Relaxed surfaces of SiHfAs (P4/nmm)

Miller indices refer to the conventional cell with roughly a = 3.6 Å, c = 8.0 Å. A slab's termination, or an adsorbate's site, needn't be the most stable one. Unless it was free, the lattice is the bulk crystal's, which may come from another functional.

A (001) slab (4 As, 4 Hf and 4 Si atoms), relaxed in r2SCAN:
12
Lattice="3.5855 0 0 0 3.5855 0 0 0 29.5769" pbc="T T F"
As 2.689 2.689 7.619
Hf 0.896 0.896 8.506
Si 2.689 0.896 10.685
Si 0.896 2.689 10.685
Hf 2.689 2.689 12.83
As 0.896 0.896 13.84
As 2.689 2.689 15.737
Hf 0.896 0.896 16.747
Si 2.689 0.896 18.892
Si 0.896 2.689 18.892
Hf 2.689 2.689 21.071
As 0.896 0.896 21.958

A (001) slab with H added as an adsorbate (16 As, 1 H, 16 Hf and 16 Si atoms), relaxed in r2SCAN with the first 24 atoms held:
49
Lattice="7.1709 0 0 0 7.1709 0 0 0 29.5769" pbc="T T F"
As 2.689 2.689 6.369
As 6.275 2.689 6.369
As 2.689 6.275 6.369
As 6.275 6.275 6.369
Hf 0.896 0.896 7.256
Hf 4.482 0.896 7.256
Hf 0.896 4.482 7.256
Hf 4.482 4.482 7.256
Si 2.689 0.896 9.435
Si 6.275 0.896 9.435
Si 0.896 2.689 9.435
Si 4.482 2.689 9.435
Si 2.689 4.482 9.435
Si 6.275 4.482 9.435
Si 0.896 6.275 9.435
Si 4.482 6.275 9.435
Hf 2.689 2.689 11.58
Hf 6.275 2.689 11.58
Hf 2.689 6.275 11.58
Hf 6.275 6.275 11.58
As 0.896 0.896 12.59
As 4.482 0.896 12.59
As 0.896 4.482 12.59
As 4.482 4.482 12.59
As 2.69 2.69 14.496
As 6.274 2.69 14.496
As 2.69 6.274 14.496
As 6.274 6.274 14.496
Hf 0.896 0.896 15.498
Hf 4.482 0.896 15.506
Hf 0.896 4.482 15.506
Hf 4.482 4.482 15.495
Si 2.677 0.896 17.662
Si 6.287 0.896 17.662
Si 0.896 2.677 17.662
Si 4.482 2.697 17.651
Si 2.697 4.482 17.651
Si 6.267 4.482 17.651
Si 0.896 6.287 17.662
Si 4.482 6.267 17.651
Hf 2.707 2.707 19.837
Hf 6.257 2.707 19.837
Hf 2.707 6.257 19.837
Hf 6.257 6.257 19.837
As 4.482 0.896 20.707
As 0.896 4.482 20.707
As 4.482 4.482 20.78
As 0.896 0.896 20.882
H 0.896 0.896 22.389
